Relaxed structures: P-6m2 LiPd(10-10) on Pm-3m KMgH3(100)

6 cells of LiPd(10-10) on 4 of KMgH3(100), with [1-210] along [001]; the film is strained by −3.7% and −4.0% in the plane and +3.3% along its normal. The learned potential PET-MAD placed the film on the substrate, for up to three pairs of terminations. DFT then relaxed up to 6 Å on each side of the interface, with the rest of the substrate held and the rest of the film rigid, and the same atoms of each slab alone.

The interface (60 H, 20 K, 30 Li, 20 Mg and 30 Pd atoms), relaxed in r2SCAN+rVV10:
160
Lattice="0 7.947 0 -7.947 0 0 0 0 46.08" pbc="T T F"
H -5.97 1.982 6.837
H -1.996 5.955 6.837
K -3.976 3.967 6.898
K -0.002 7.941 6.898
Mg -5.959 1.982 8.713
Mg -1.986 5.955 8.713
H -1.94 0.059 8.866
H -0.066 1.938 8.865
H -3.912 2.034 8.866
H -2.037 3.908 8.868
H -5.913 4.033 8.866
H -4.04 5.912 8.865
H -7.886 6.008 8.866
H -6.01 7.881 8.868
Mg -1.988 1.983 9.077
Mg -5.961 5.956 9.077
H -5.963 1.985 10.818
K -0.003 3.971 10.814
H -1.99 5.958 10.818
K -3.977 7.945 10.814
H -1.99 1.987 10.935
K -3.973 3.972 10.852
H -5.963 5.961 10.935
K 0 7.946 10.852
H -5.96 0 12.846
H -1.987 0 12.846
Mg -5.96 1.987 12.846
H -3.974 1.987 12.846
Mg -1.987 1.987 12.846
H 0 1.987 12.846
H -5.96 3.974 12.846
H -1.987 3.974 12.846
Mg -5.96 5.96 12.846
H -3.974 5.96 12.846
Mg -1.987 5.96 12.846
H 0 5.96 12.846
K -3.974 0 14.833
K 0 0 14.833
H -5.96 1.987 14.833
H -1.987 1.987 14.833
K -3.974 3.974 14.833
K 0 3.974 14.833
H -5.96 5.96 14.833
H -1.987 5.96 14.833
H -5.96 0 16.82
H -1.987 0 16.82
Mg -5.96 1.987 16.82
H -3.974 1.987 16.82
Mg -1.987 1.987 16.82
H 0 1.987 16.82
H -5.96 3.974 16.82
H -1.987 3.974 16.82
Mg -5.96 5.96 16.82
H -3.974 5.96 16.82
Mg -1.987 5.96 16.82
H 0 5.96 16.82
K -3.974 0 18.807
K 0 0 18.807
H -5.96 1.987 18.807
H -1.987 1.987 18.807
K -3.974 3.974 18.807
K 0 3.974 18.807
H -5.96 5.96 18.807
H -1.987 5.96 18.807
H -5.96 0 20.793
H -1.987 0 20.793
Mg -5.96 1.987 20.793
H -3.974 1.987 20.793
Mg -1.987 1.987 20.793
H 0 1.987 20.793
H -5.96 3.974 20.793
H -1.987 3.974 20.793
Mg -5.96 5.96 20.793
H -3.974 5.96 20.793
Mg -1.987 5.96 20.793
H 0 5.96 20.793
K -3.973 0.001 22.737
H -5.956 2.002 22.741
K 0 3.973 22.742
H -1.991 5.945 22.741
K 0 0.001 22.803
H -1.984 1.989 22.788
K -3.972 3.973 22.817
H -5.963 5.958 22.785
H -5.92 0.029 24.691
H -7.925 2.018 24.741
Mg -5.959 1.995 24.652
H -5.998 3.97 24.75
H -0.02 5.93 24.738
Mg -1.987 5.952 24.651
H -2.026 7.917 24.692
H -3.98 1.966 24.755
Mg -1.969 1.967 24.78
H -1.948 3.978 24.751
Mg -5.977 5.98 24.772
H -3.967 5.981 24.752
K -3.974 7.945 26.41
K -7.945 3.976 26.473
H -1.813 1.466 27.141
H -6.135 6.472 27.148
Pd -1.997 2.65 28.42
Pd -5.946 5.283 28.423
Pd -1.913 0.002 28.456
Pd -5.931 2.621 28.539
Pd -2.011 5.312 28.539
Pd -6.03 7.93 28.461
Li -3.971 3.966 29.105
Li -0.024 1.353 29.178
Li -7.92 6.58 29.181
Li -3.93 1.317 29.305
Li -4.011 6.616 29.304
Li -7.945 3.965 29.401
Pd -5.968 1.301 30.887
Pd -5.926 3.98 30.88
Pd -2.015 3.952 30.88
Pd -1.974 6.632 30.887
Pd -1.972 1.326 30.954
Pd -5.97 6.607 30.956
Li -7.936 2.646 31.807
Li -3.979 2.64 31.786
Li -3.962 5.291 31.786
Li -0.006 5.285 31.807
Li -7.944 7.94 31.776
Li -3.971 7.94 31.812
Pd -5.955 2.641 33.357
Pd -1.988 2.652 33.373
Pd -5.954 5.282 33.373
Pd -1.986 5.293 33.356
Pd -5.962 7.944 33.368
Pd -1.98 7.937 33.367
Li -7.944 1.318 34.301
Li -3.971 1.318 34.301
Li -7.944 3.967 34.301
Li -3.971 3.967 34.301
Li -7.944 6.616 34.301
Li -3.971 6.616 34.301
Pd -5.955 1.318 35.827
Pd -1.982 1.318 35.827
Pd -5.955 3.967 35.827
Pd -1.982 3.967 35.827
Pd -5.955 6.616 35.827
Pd -1.982 6.616 35.827
Li -7.941 0 36.785
Li -3.968 0 36.785
Li -7.941 2.649 36.785
Li -3.968 2.649 36.785
Li -7.941 5.298 36.785
Li -3.968 5.298 36.785
Pd -5.955 2.638 38.271
Pd -1.982 2.638 38.271
Pd -5.955 5.287 38.271
Pd -1.982 5.287 38.271
Pd -5.955 7.936 38.271
Pd -1.982 7.936 38.271
Li -7.943 1.312 39.349
Li -3.97 1.312 39.349
Li -7.943 3.961 39.349
Li -3.97 3.961 39.349
Li -7.943 6.61 39.349
Li -3.97 6.61 39.349

The strained slab of P-6m2 LiPd(10-10) alone (30 Li and 30 Pd atoms), relaxed in r2SCAN+rVV10:
60
Lattice="0 7.947 0 -7.947 0 0 0 0 24" pbc="T T F"
Pd -5.956 2.646 6.566
Pd -1.981 2.645 6.566
Pd -5.956 5.295 6.566
Pd -1.981 5.294 6.566
Pd -5.954 7.944 6.566
Pd -1.983 7.943 6.565
Li -7.943 1.32 7.234
Li -3.97 1.322 7.24
Li -7.944 3.97 7.239
Li -3.97 3.971 7.234
Li -7.944 6.62 7.235
Li -3.969 6.618 7.237
Pd -5.957 1.321 8.962
Pd -1.983 1.32 8.962
Pd -5.956 3.97 8.962
Pd -1.985 3.969 8.962
Pd -5.958 6.619 8.962
Pd -1.983 6.618 8.961
Li -7.945 2.645 9.82
Li -3.973 2.647 9.821
Li -7.944 5.297 9.82
Li -3.971 5.294 9.821
Li -7.945 7.942 9.821
Li -3.972 7.946 9.82
Pd -5.958 2.644 11.409
Pd -1.984 2.644 11.408
Pd -5.958 5.293 11.409
Pd -1.984 5.293 11.408
Pd -5.958 7.942 11.409
Pd -1.983 7.942 11.408
Li -7.945 1.32 12.325
Li -3.971 1.32 12.325
Li -7.945 3.969 12.325
Li -3.971 3.969 12.325
Li -7.945 6.618 12.325
Li -3.971 6.618 12.325
Pd -5.956 1.32 13.851
Pd -1.982 1.32 13.851
Pd -5.956 3.969 13.851
Pd -1.982 3.969 13.851
Pd -5.956 6.618 13.851
Pd -1.982 6.618 13.851
Li -7.942 0.002 14.808
Li -3.968 0.002 14.808
Li -7.942 2.651 14.808
Li -3.968 2.651 14.808
Li -7.942 5.3 14.808
Li -3.968 5.3 14.808
Pd -5.955 2.639 16.295
Pd -1.982 2.639 16.295
Pd -5.955 5.288 16.295
Pd -1.982 5.288 16.295
Pd -5.955 7.937 16.295
Pd -1.982 7.937 16.295
Li -7.944 1.314 17.373
Li -3.97 1.314 17.373
Li -7.944 3.962 17.373
Li -3.97 3.962 17.373
Li -7.944 6.612 17.373
Li -3.97 6.612 17.373
